Relaxed structures: amorphous SiO2/HfO2 with an oxide layer of 75% Te and 25% B

Each slab has the added oxide between SiO2 below and HfO2 above. Learned potentials melted, quenched and relaxed it. DFT then relaxed only its middle, for up to 12 steps.

A slab (B2Hf24O111Si24Te6), relaxed in r2SCAN:
167
Lattice="10.5 0 0 0 10.5 0 0 0 30" pbc="T T F"
O 3.56 4.599 5.327
O 1.228 3.155 5.53
O 6.222 5.467 5.582
O 5.62 2.829 5.654
O 1.014 5.761 5.68
O 0.452 0.403 5.925
O 6.392 0.08 6.038
Si 5.069 4.354 5.974
Si 2.032 4.522 5.979
O 8.871 6.285 5.995
O 6.923 8.059 6.103
O 0.21 8.219 6.185
Si 7.275 6.494 6.336
Si 0.953 1.858 6.491
Si 10.4 6.647 6.481
Si 6.131 1.59 6.606
Si 7.186 9.444 6.917
Si 10.399 9.663 6.858
O 8.786 9.761 7.028
O 2.431 1.623 7.101
O 7.603 1.926 7.165
O 10.278 2.245 7.545
O 4.848 4.446 7.581
O 2.263 4.556 7.591
O 5.017 1.381 7.759
O 8.531 4.134 7.921
O 7.056 6.276 7.928
Si 8.781 2.547 8.053
O 0.083 6.417 8.092
Si 3.51 1.493 8.293
O 0.661 9.747 8.303
Si 3.548 4.322 8.55
O 6.623 9.384 8.453
Si 7.683 5.137 8.859
O 3.064 0.186 9.102
O 3.448 2.837 9.197
Si 1.66 9.913 9.544
O 8.613 2.066 9.579
O 6.564 4.389 9.748
O 3.601 5.396 9.738
Si 10.24 6.51 9.691
O 8.699 5.862 9.881
Si 6.565 9.298 10.083
O 2.402 8.6 10.186
O 10.394 7.922 10.29
O 0.571 5.223 10.4
O 0.929 0.43 10.574
O 5.036 9.046 10.579
O 7.03 0.242 10.729
O 7.395 8.072 10.782
Si 7.955 1.562 10.948
Si 3.643 8.504 11.175
Si 3.713 5.37 11.344
Si 6.489 4.271 11.356
O 0.68 2.841 11.699
O 7.112 2.781 11.689
O 3.889 6.965 11.726
Si 0.331 1.256 11.805
Si 0.898 4.45 11.754
O 4.939 4.404 11.8
O 9.196 1.163 11.921
O 7.172 5.57 12.048
Si 7.788 7.086 12.014
O 2.458 4.743 12.118
O 9.302 6.953 12.54
O 3.331 9.458 12.502
O 0.091 5.024 13.069
O 0.92 0.568 13.158
B 9.985 6.193 13.413
O 7.13 7.85 13.355
Te 5.326 7.827 14.001
O 1.175 8.443 14.028
Te 2.276 9.957 14.026
Te 7.371 0.407 14.414
O 5.284 5.862 14.497
O 5.788 9.89 14.732
O 10.047 6.57 14.774
O 6.578 1.967 15.025
Te 4.365 2.146 15.159
O 2.414 2.472 15.317
O 3.595 8.686 15.333
Te 1.153 7.197 15.666
O 5.926 7.676 15.907
O 8.351 0.133 16.011
O 4.662 3.671 16.148
Si 5.454 6.044 16.111
O 0.089 3.012 16.293
O 4.246 0.915 16.621
Si 1.483 2.213 16.612
O 0.473 8.596 16.663
Te 9.599 4.527 16.836
Hf 4.859 9.286 16.846
O 1.166 0.681 16.899
O 4.043 6.054 16.924
O 6.59 5.469 17.109
O 0.539 5.658 17.141
B 7.662 0.364 17.221
O 6.484 10.285 17.457
O 2.317 2.876 17.925
Hf 3.893 4.372 17.974
O 8.291 1.159 18.135
O 3.313 9.685 18.119
Hf 1.218 9.685 18.302
O 9.401 3.841 18.575
O 5.556 7.964 18.589
O 5.038 2.715 18.68
O 8.585 6.988 18.829
Hf 3.763 1.06 18.87
O 1.64 7.809 18.899
Hf 6.731 6.301 18.966
O 1.876 0.968 19.541
O 2.512 4.809 19.453
O 5.035 5.135 19.484
O 10.011 9.809 19.542
Hf 8.646 0.829 19.992
O 4.797 0.077 20.175
Hf 1.719 3.051 20.228
O 7.316 4.774 20.3
Hf 1.849 6.569 20.289
Hf 8.898 8.242 20.299
Hf 5.654 3.466 20.421
Hf 5.302 8.735 20.434
O 7.491 9.82 20.368
Hf 9.167 4.047 20.56
O 0.449 4.777 20.711
O 7.31 2.231 20.822
O 10.259 2.207 20.753
O 3.618 2.543 20.802
O 3.663 7.429 20.898
O 6.958 7.397 20.872
O 0.049 7.325 20.986
O 1.859 3.41 22.542
O 5.362 3.414 22.539
O 8.853 3.417 22.543
O 1.875 8.66 22.535
O 5.368 8.663 22.535
O 8.861 8.664 22.541
O 1.864 0.884 22.731
O 5.368 0.888 22.73
O 8.866 0.887 22.733
O 1.867 6.132 22.734
O 5.367 6.135 22.737
O 8.867 6.138 22.745
Hf 0.115 2 23.024
Hf 3.616 2.002 23.019
Hf 7.115 2.006 23.022
Hf 0.12 7.248 23.024
Hf 3.619 7.251 23.021
Hf 7.116 7.254 23.027
Hf 1.865 4.664 24.127
Hf 5.364 4.664 24.127
Hf 8.863 4.665 24.131
Hf 1.87 9.913 24.12
Hf 5.368 9.916 24.119
Hf 8.867 9.917 24.125
O 3.617 0.563 24.544
O 7.119 0.566 24.547
O 0.109 3.368 24.497
O 3.614 3.37 24.494
O 7.108 3.372 24.5
O 0.124 8.619 24.491
O 3.623 8.621 24.492
O 7.113 8.623 24.499
O 0.117 0.559 24.55
O 0.119 5.81 24.557
O 3.613 5.814 24.552
O 7.114 5.815 24.556

A slab (B2Hf24O111Si24Te6), relaxed in r2SCAN:
167
Lattice="10.5 0 0 0 10.5 0 0 0 30" pbc="T T F"
O 8.038 7.598 5.405
O 9.515 9.741 5.427
O 1.297 8.131 5.49
O 1.614 5.299 5.607
O 1.598 0.231 5.655
O 8.597 4.931 5.79
O 2.584 2.646 5.904
O 6.602 9.758 5.884
Si 8.099 9.102 6.035
Si 0.568 9.525 5.988
Si 1.216 6.733 6.331
O 4.185 0.449 6.365
O 0.085 3.268 6.402
Si 1.607 3.85 6.412
Si 8.619 6.443 6.369
Si 2.69 1.112 6.487
O 10.165 6.702 6.77
Si 9.147 3.828 6.866
O 7.977 2.748 7.032
Si 5.559 10.349 7.023
O 8.351 9.051 7.646
O 0.426 9.484 7.614
O 7.773 6.522 7.741
O 2.138 6.81 7.666
O 6.371 1.012 7.771
O 2.039 4.202 7.931
O 2.243 1.185 8.057
O 9.152 0.88 8.232
Si 7.746 1.691 8.227
O 5.19 9.317 8.255
O 9.245 4.48 8.374
Si 9.56 9.828 8.402
Si 2.451 5.575 8.679
Si 8.066 5.465 8.922
O 4.051 5.562 8.924
O 6.657 4.666 9.001
Si 2.227 0.877 9.618
O 7.61 2.279 9.705
Si 4.934 9.893 9.821
Si 5.337 5.147 9.866
O 1.367 5.773 9.891
O 9.347 9.173 9.868
O 3.39 10.314 9.907
O 8.971 5.92 10.228
O 0.91 0.187 10.295
O 5.702 0.719 10.384
O 2.257 2.32 10.352
Si 10.475 5.45 10.749
O 5.989 6.346 10.741
O 4.737 3.995 10.827
O 5.219 8.74 10.896
Si 7 1.488 10.966
O 0.086 3.854 11.096
Si 8.713 9.404 11.333
O 7.991 0.326 11.461
Si 1.35 2.946 11.559
Si 6.143 7.663 11.678
O 7.676 8.231 11.73
Si 0.811 0.125 11.952
O 7.007 2.596 12.146
O 0.213 6.337 12.089
Te 1.652 7.857 12.096
Si 4.073 3.754 12.295
O 2.437 3.863 12.328
O 10.022 9.645 12.295
O 0.726 1.685 12.417
O 3.216 6.882 12.495
O 2.054 9.813 12.577
O 4.484 2.265 12.774
O 5.616 7.333 13.176
O 4.619 4.884 13.304
Si 4.321 6.442 13.652
O 8.338 4.527 13.84
Te 7.868 2.808 13.875
O 1.158 7.78 13.929
Si 4.919 1.9 14.299
O 5.628 0.416 14.37
O 6.158 2.927 14.736
Te 10.475 6.463 14.704
O 9.063 7.65 14.727
O 3.615 2.084 15.176
O 3.789 6.579 15.153
B 6.063 10.476 15.624
O 6.959 9.419 15.662
Te 8.881 9.49 15.812
O 1.865 4.16 16.274
O 0.89 6.848 16.327
O 0.601 9.488 16.711
O 5.639 0.587 16.758
Hf 2.855 5.777 16.774
Hf 2.965 2.602 16.948
O 4.276 4.191 17.136
O 2.378 0.597 17.207
O 8.71 0.668 17.16
O 8.895 8.304 17.237
B 1.794 9.887 17.274
Hf 0.117 7.88 18.23
O 2.189 8.904 18.239
Te 10.158 1.122 18.299
O 4.05 6.306 18.413
O 9.385 3.021 18.453
O 9.501 6.051 18.462
O 6.662 2.935 18.572
O 1.633 3.066 18.596
O 1.555 6.102 18.569
Hf 5.832 1.052 18.685
O 6.66 6.215 18.719
O 4.097 2.158 18.831
Hf 5.418 4.635 18.798
O 7.03 9.772 18.833
Hf 0.166 4.525 19.019
Te 5.546 8.298 19.076
O 10.24 9.766 19.147
O 4.549 10.08 19.437
O 9.209 1.156 20.057
Hf 8.003 2.897 20.139
Hf 8.156 6.205 20.081
Hf 2.861 6.269 20.14
Hf 2.685 9.596 20.149
Hf 2.772 2.823 20.197
O 9.305 7.864 20.161
Hf 8.445 9.674 20.235
O 4.026 4.506 20.261
O 4.116 7.914 20.417
O 9.297 4.514 20.513
O 1.914 0.954 20.575
O 6.721 1.198 20.613
O 6.733 4.513 20.635
O 1.576 7.951 20.627
O 6.769 8.033 20.609
O 1.497 4.529 20.665
O 2.709 2.76 22.291
O 7.961 2.759 22.295
O 2.712 6.26 22.288
O 7.963 6.258 22.294
O 2.712 9.76 22.289
O 7.962 9.759 22.293
O 0.182 2.76 22.486
O 5.432 2.758 22.485
O 0.183 6.26 22.485
O 5.436 6.258 22.485
O 0.183 9.759 22.482
O 5.434 9.76 22.486
Hf 1.298 1.011 22.773
Hf 6.549 1.01 22.778
Hf 1.297 4.511 22.772
Hf 6.548 4.508 22.776
Hf 1.299 8.01 22.77
Hf 6.55 8.009 22.775
Hf 3.961 2.757 23.876
Hf 9.212 2.759 23.879
Hf 3.962 6.258 23.872
Hf 9.213 6.259 23.878
Hf 3.962 9.758 23.875
Hf 9.215 9.758 23.876
O 2.666 1.011 24.247
O 2.665 4.514 24.246
O 2.667 8.013 24.245
O 5.109 1.008 24.302
O 7.918 1.011 24.253
O 10.36 1.008 24.299
O 5.107 4.507 24.298
O 7.916 4.511 24.252
O 10.359 4.51 24.3
O 5.109 8.008 24.298
O 7.918 8.012 24.251
O 10.36 8.01 24.298

A slab (B2Hf24O111Si24Te6), relaxed in r2SCAN:
167
Lattice="10.5 0 0 0 10.5 0 0 0 30" pbc="T T F"
O 6.117 7.909 5.446
O 3.55 8.438 5.385
O 8.722 7.001 5.617
O 0.806 8.001 5.579
O 2.307 5.9 5.826
O 5.354 0.035 6.044
Si 2.321 7.546 6.007
O 6.654 5.325 6.087
Si 4.986 8.916 6.071
Si 7.18 6.887 6.177
O 6.625 2.439 6.448
Si 10.06 7.42 6.483
O 7.717 10.283 6.912
Si 6.469 0.862 6.969
O 0.992 3.598 7.02
Si 6.401 3.985 7.029
Si 1.484 5.181 7.074
O 0.138 6.085 7.244
O 9.618 8.591 7.535
O 4.889 4.062 7.599
O 2.421 7.739 7.622
O 7.299 7.582 7.662
O 4.834 8.659 7.678
Si 8.091 9.01 7.9
O 7.447 4.266 8.229
O 2.571 5.163 8.3
Si 1.266 2.675 8.354
O 0.709 1.144 8.467
O 2.889 2.609 8.546
Si 3.432 8.661 8.472
O 2.777 10.134 8.464
O 6.251 1.048 8.593
Si 3.678 4.028 8.666
Si 1.54 0.136 9.444
O 7.695 9.466 9.394
O 0.745 3.328 9.757
Si 7.861 4.554 9.768
Si 6.644 0.123 9.852
O 9.119 5.588 9.851
O 3.777 8.153 10.004
O 4.177 4.362 10.119
O 0.749 9.359 10.097
O 5.169 10.212 10.35
O 8.438 3.209 10.473
O 1.838 1.089 10.747
O 6.588 5.01 10.72
O 7.385 0.851 11.069
Si 1.23 2.558 11.119
Si 9.996 5.905 11.208
Si 4.522 9.012 11.197
Si 5.248 4.255 11.302
O 1.12 5.672 11.322
O 9.724 7.5 11.35
Si 0.141 8.821 11.519
O 5.607 2.717 11.609
O 2.391 3.331 11.925
Si 9.024 3.281 11.994
O 10.418 2.457 12.082
Si 6.686 1.719 12.247
O 5.757 8.571 12.196
O 9.332 4.864 12.321
O 3.437 9.501 12.309
O 9.837 10.004 12.276
O 3.261 6.929 12.507
O 4.433 4.803 12.599
Te 2.475 5.148 12.737
O 1.181 8.404 12.665
O 7.886 2.6 12.943
Si 2.691 8.309 13.148
O 5.917 0.661 13.191
Si 6.169 9.562 13.444
O 7.76 9.436 13.656
Si 9.291 9.874 13.793
O 9.63 0.817 14.525
Te 1.721 1.421 14.592
O 2.875 8.349 14.741
O 9.984 8.756 14.741
O 5.529 9.147 14.865
O 3.613 1.188 15.161
O 1.674 3.135 15.184
B 9.047 1.085 15.794
O 2.573 5.687 15.754
B 9.503 8.075 15.845
O 7.814 0.583 15.994
O 8.156 8.039 16.103
O 1.438 0.365 16.191
O 4.99 5.718 16.323
Hf 3.746 7.38 16.278
Te 3.658 4.321 16.412
Hf 6.819 9.443 16.442
O 9.764 1.726 16.73
O 10.373 7.456 16.681
Te 3.549 0.215 16.812
O 5.396 0.675 17.16
O 5.381 8.169 17.293
Te 7.633 5.196 17.519
O 2.867 1.597 17.943
O 2.651 7.412 17.933
Hf 0.429 0.891 18.11
O 9.784 9.712 18.189
O 6.059 4.377 18.289
O 3.173 4.463 18.287
Hf 0.603 8.107 18.39
O 7.204 9.703 18.549
O 9.025 4.622 18.616
O 7.764 2.321 18.74
O 7.576 6.679 18.673
O 1.78 9.812 18.652
Hf 6.313 1.119 19.031
O 0.674 2.704 19.084
O 0.68 6.213 19.235
Hf 5.956 8.047 19.27
O 4.813 9.736 19.631
O 4.888 2.498 19.697
Hf 2.577 2.766 19.685
Hf 2.66 6.175 19.711
O 4.753 6.501 19.681
O 9.889 0.887 20.082
Hf 9.209 2.82 20.132
Te 5.488 4.356 20.128
O 9.905 8.076 20.143
Hf 8.71 9.721 20.092
Hf 9.338 6.066 20.253
Hf 3 9.746 20.281
O 7.272 0.729 20.735
O 2.299 1.044 20.703
O 7.332 4.401 20.661
O 2.37 4.46 20.692
O 2.241 7.945 20.654
O 7.312 8.127 20.726
O 10.047 4.43 20.936
O 3.415 2.718 22.356
O 8.664 2.715 22.355
O 3.416 6.207 22.355
O 8.664 6.212 22.354
O 3.418 9.708 22.35
O 8.671 9.71 22.354
O 0.885 2.711 22.545
O 6.136 2.712 22.549
O 0.886 6.21 22.546
O 6.141 9.709 22.543
O 6.137 6.21 22.551
O 0.89 9.711 22.553
Hf 2.002 0.962 22.835
Hf 7.254 0.962 22.831
Hf 2.005 4.462 22.837
Hf 7.254 4.461 22.837
Hf 2.005 7.959 22.833
Hf 7.257 7.96 22.836
Hf 4.667 2.711 23.942
Hf 9.916 2.711 23.939
Hf 4.668 6.209 23.942
Hf 9.918 6.21 23.94
Hf 4.67 9.708 23.934
Hf 9.917 9.71 23.942
O 3.371 0.963 24.306
O 8.618 0.964 24.307
O 3.372 4.468 24.315
O 8.622 4.468 24.312
O 3.374 7.961 24.305
O 8.624 7.963 24.312
O 0.561 0.962 24.364
O 5.812 0.958 24.356
O 0.565 4.458 24.363
O 5.816 4.457 24.366
O 0.567 7.958 24.363
O 5.817 7.962 24.363

A slab (B2Hf24O111Si24Te6), relaxed in r2SCAN:
167
Lattice="10.5 0 0 0 10.5 0 0 0 30" pbc="T T F"
O 10.174 3.996 5.39
O 0.719 6.55 5.458
O 10.313 9.225 5.551
O 7.575 3.194 5.692
O 9.475 1.37 5.781
O 2.319 4.42 5.769
O 6.128 1.006 5.868
O 4.923 3.544 6.043
Si 0.816 5 6.022
Si 9.132 2.937 6.099
Si 0.765 8.012 6.162
O 2.261 8.677 6.222
O 4.152 6.164 6.311
Si 10.264 0.127 6.435
Si 6.217 2.586 6.369
O 5.412 8.695 6.445
Si 3.755 4.588 6.541
O 3.888 0.28 6.621
O 1.303 0.606 6.651
Si 5.433 10.312 6.762
Si 2.505 10.096 7.024
Si 4.936 7.294 7.187
O 0.504 5.069 7.62
O 6.242 6.45 7.634
O 9.269 3.171 7.703
O 0.287 7.834 7.706
O 9.679 10.195 7.898
O 6.409 2.52 7.994
O 3.454 4.271 8.105
O 8.171 8.088 8.056
O 6.099 10.469 8.245
Si 9.75 4.507 8.488
O 4.032 7.667 8.491
Si 9.619 8.668 8.456
O 8.523 5.543 8.614
Si 7.463 6.754 8.627
O 2.544 9.824 8.616
O 4.096 1.795 8.995
Si 6.594 1.3 9.056
Si 3.568 3.2 9.337
Si 3.324 8.716 9.515
O 8.089 0.89 9.642
O 2.026 3.058 9.909
O 10.144 4.104 10.009
O 6.837 7.154 10.049
O 9.811 8.436 10.033
O 6.039 1.943 10.43
O 4.461 9.482 10.425
O 4.362 4.173 10.561
Si 0.659 3.012 10.662
O 2.39 7.901 10.651
O 10.373 1.587 10.781
Si 8.883 1.036 11.038
Si 6.861 7.08 11.633
Si 9.455 8.607 11.587
O 8.925 10.104 11.825
Si 5.109 4.493 11.924
Si 5.031 9.593 11.907
Si 6.399 1.866 11.954
O 6.34 5.588 12.002
Si 1.632 7.489 12.032
O 8.021 1.959 12.107
O 8.37 7.498 12.125
O 0.951 3.375 12.227
O 1.045 5.972 12.169
O 5.874 8.228 12.263
O 5.888 0.379 12.418
O 0.361 8.44 12.37
O 5.662 3.126 12.677
O 4.029 5.19 12.994
O 3.783 9.616 12.959
Si 0.749 4.685 13.098
O 2.599 7.607 13.358
B 3.521 8.523 13.725
O 9.759 4.607 13.781
B 9.162 3.52 14.413
O 1.747 4.637 14.408
O 9.743 2.299 14.691
Te 3.611 4.598 14.757
O 4.217 8.329 14.891
Te 1.136 0.591 15.04
O 7.962 3.71 15.139
Te 6.003 9.24 15.303
O 1.93 9.455 15.591
O 2.285 1.842 15.747
O 3.497 6.098 15.808
O 7.504 0.21 16.33
O 6.412 7.694 16.279
Hf 8.724 1.892 16.488
Te 8.506 5.282 16.525
O 4.927 10.181 16.524
O 10.492 0.581 16.583
Hf 2.66 7.908 16.593
O 1.151 6.779 17.086
O 9.367 3.783 17.221
O 3.733 3.578 17.267
O 6.774 5.199 17.381
O 6.884 2.393 17.492
Te 1.884 3.47 17.491
Hf 6.157 0.511 17.892
Hf 5.819 7.072 18.191
O 3.973 8.075 18.153
O 9.237 6.04 18.289
O 9.405 1.617 18.441
O 1.571 9.019 18.358
Hf 5.54 3.63 18.517
O 6.553 9.019 18.525
O 4.76 1.72 18.723
O 1.822 1.928 18.661
O 9.478 9.031 18.669
Hf 0.41 0.221 18.844
O 4.696 5.481 18.753
Hf 0.318 7.34 18.795
O 1.861 4.597 19.05
O 7.233 0.502 19.738
O 7.074 6.823 19.744
O 7.127 3.705 19.872
Te 7.929 9.108 19.916
Hf 3.109 8.807 20.03
Hf 8.503 2.123 20.139
Hf 8.467 5.408 20.13
O 1.898 7.11 20.082
Hf 3.329 1.595 20.151
Hf 3.267 5.524 20.161
O 1.922 0.076 20.262
O 4.203 3.58 20.47
O 9.738 0.33 20.572
O 9.667 3.707 20.603
O 9.746 6.948 20.592
O 4.389 7.243 20.635
O 4.413 10.449 20.564
O 3.266 1.89 22.24
O 8.516 1.892 22.245
O 3.257 5.375 22.243
O 8.507 5.376 22.245
O 3.264 8.879 22.242
O 8.516 8.879 22.243
O 0.54 1.881 22.435
O 5.791 1.885 22.438
O 0.534 5.378 22.439
O 5.783 5.384 22.444
O 0.54 8.876 22.432
O 5.786 8.88 22.439
Hf 4.675 0.134 22.727
Hf 9.927 0.128 22.725
Hf 4.67 3.632 22.73
Hf 9.917 3.628 22.731
Hf 4.67 7.131 22.73
Hf 9.922 7.127 22.728
Hf 2.007 1.881 23.823
Hf 7.258 1.884 23.828
Hf 2.002 5.376 23.827
Hf 7.254 5.381 23.831
Hf 2.006 8.876 23.823
Hf 7.256 8.881 23.825
O 3.298 0.133 24.191
O 8.55 0.133 24.192
O 3.294 3.63 24.201
O 8.544 3.632 24.206
O 3.294 7.129 24.198
O 8.546 7.129 24.196
O 0.859 0.126 24.25
O 6.11 0.132 24.253
O 0.852 3.628 24.257
O 6.103 3.632 24.259
O 0.855 7.129 24.255
O 6.105 7.136 24.26

A slab (B2Hf24O111Si24Te6), relaxed in r2SCAN:
167
Lattice="10.5 0 0 0 10.5 0 0 0 30" pbc="T T F"
O 3.506 0.895 5.325
O 6.03 0.002 5.452
O 0.724 1.404 5.475
O 8.492 1.073 5.553
O 3.828 8.836 5.764
Si 4.524 10.298 5.988
Si 2.151 1.126 6.208
Si 9.848 1.529 6.332
O 1.508 7.546 6.325
Si 7.138 0.727 6.398
O 4.62 3.964 6.437
O 7.426 4.479 6.381
O 1.972 4.996 6.534
O 9.909 5.659 6.615
O 9.697 3.078 6.739
Si 2.565 8.672 6.808
O 1.912 10.171 6.93
O 6.497 2.115 6.968
Si 6.124 3.7 7.04
Si 0.924 6.165 7
O 2.488 2.455 7.104
Si 3.104 3.962 7.104
Si 8.919 4.444 7.087
O 4.598 0.019 7.626
O 9.974 0.565 7.646
O 7.571 10.186 7.581
O 3.237 8.404 8.283
Si 8.942 10.105 8.464
O 6.092 4.233 8.584
O 3.309 4.565 8.57
O 0.801 6.593 8.569
O 8.658 4.427 8.706
O 9.435 8.549 8.698
Si 4.135 9.627 8.911
Si 4.764 4.635 9.482
Si 10.474 7.629 9.516
O 5.287 8.875 9.712
O 4.908 6.178 9.944
O 3.208 0.005 9.967
Te 1.316 0.098 10.01
O 8.694 0.145 9.953
O 1.097 8.72 10.108
Si 8.931 4.119 10.283
O 8.652 2.576 10.592
O 4.887 3.535 10.641
O 9.512 6.977 10.594
Si 5.365 7.547 10.705
O 10.459 4.408 10.764
O 6.425 1.208 11.041
O 6.949 7.513 11.042
Si 8.064 1.172 11.1
O 7.888 5.053 11.083
Si 8.185 6.594 11.465
O 1.045 0.535 11.794
Si 5.466 2.444 11.753
O 1.161 6.45 12.019
O 4.459 7.777 11.989
Si 0.746 4.853 12.135
O 2.044 3.917 12.224
O 3.994 1.981 12.349
O 8.904 0.631 12.422
O 10.352 8.871 12.536
O 6.446 2.937 12.872
Si 10.33 10.458 12.851
O 8.501 6.738 13.026
Si 0.93 7.717 13.028
Si 3.05 3.055 13.213
O 2.309 8.493 13.212
O 10.212 4.774 13.409
Te 4.064 9.15 13.436
O 3.951 4.098 14.028
O 2.023 2.149 14.059
Si 9.491 6.069 14.148
O 0.38 0.254 14.333
O 0.256 7.113 14.371
O 4.651 7.883 14.692
O 3.083 10.279 14.832
Te 5.749 3.583 14.95
Si 1.813 0.841 14.971
O 8.711 5.89 15.5
O 4.767 2.09 15.577
O 7.46 2.323 15.707
B 5.46 8.312 15.805
O 5.332 9.618 16.179
O 6.335 7.439 16.302
O 1.981 1.072 16.533
B 8.388 2.685 16.644
O 5.878 4.642 16.634
Te 7.436 0.257 16.94
Hf 4.023 0.68 16.884
Hf 7.389 5.879 17.033
O 2.327 4.121 17.092
Te 1.382 5.699 17.127
O 8.769 3.876 17.152
O 8.869 1.562 17.349
O 2.622 7.003 17.719
O 5.972 1.018 17.785
O 3.702 1.9 18.547
O 3.562 9.838 18.527
O 7.963 7.204 18.55
O 7.879 10.053 18.699
O 0.565 4.881 18.757
O 7.282 4.874 18.898
O 0.323 7.387 18.858
O 0.533 2.311 18.969
O 0.418 9.871 18.968
O 3.915 4.641 19.14
Hf 2.046 8.608 19.078
Hf 2.317 3.296 19.151
Hf 9.297 3.287 19.211
Te 5.755 3.369 19.2
Hf 9.245 8.563 19.34
O 7.473 2.456 19.419
Hf 3.954 0.524 20.301
O 5.625 7.071 20.345
Hf 0.535 0.806 20.43
Hf 7.376 6.167 20.429
Hf 7.37 0.686 20.489
Hf 0.453 6.025 20.493
Hf 3.995 5.999 20.528
O 2.309 7.129 20.47
O 5.461 1.927 20.558
O 2.333 1.808 20.659
O 9.293 1.779 20.67
O 9.328 4.59 20.773
O 9.19 7.163 20.832
O 2.248 9.748 20.844
O 5.81 4.529 20.876
O 2.05 4.551 20.891
O 9.073 9.805 20.931
O 5.72 9.97 20.878
O 3.953 0.45 22.549
O 0.458 0.452 22.545
O 0.459 5.7 22.541
O 3.944 5.701 22.542
O 7.449 5.7 22.538
O 7.456 0.451 22.551
O 0.458 3.174 22.744
O 3.956 3.174 22.742
O 7.46 3.175 22.739
O 0.452 8.426 22.737
O 3.951 8.425 22.743
O 7.453 8.424 22.734
Hf 2.206 4.291 23.03
Hf 5.706 4.29 23.023
Hf 9.209 4.289 23.026
Hf 2.202 9.542 23.03
Hf 5.703 9.542 23.033
Hf 9.204 9.542 23.029
Hf 0.458 1.703 24.133
Hf 3.957 1.705 24.133
Hf 7.459 1.707 24.133
Hf 0.452 6.956 24.127
Hf 3.949 6.952 24.127
Hf 7.451 6.955 24.122
O 2.205 0.411 24.505
O 5.706 0.412 24.506
O 9.211 0.411 24.503
O 2.203 5.662 24.504
O 5.699 5.661 24.492
O 9.203 5.664 24.493
O 2.209 2.854 24.56
O 5.71 2.854 24.553
O 9.207 2.855 24.56
O 2.198 8.104 24.557
O 5.704 8.102 24.555
O 9.199 8.104 24.554
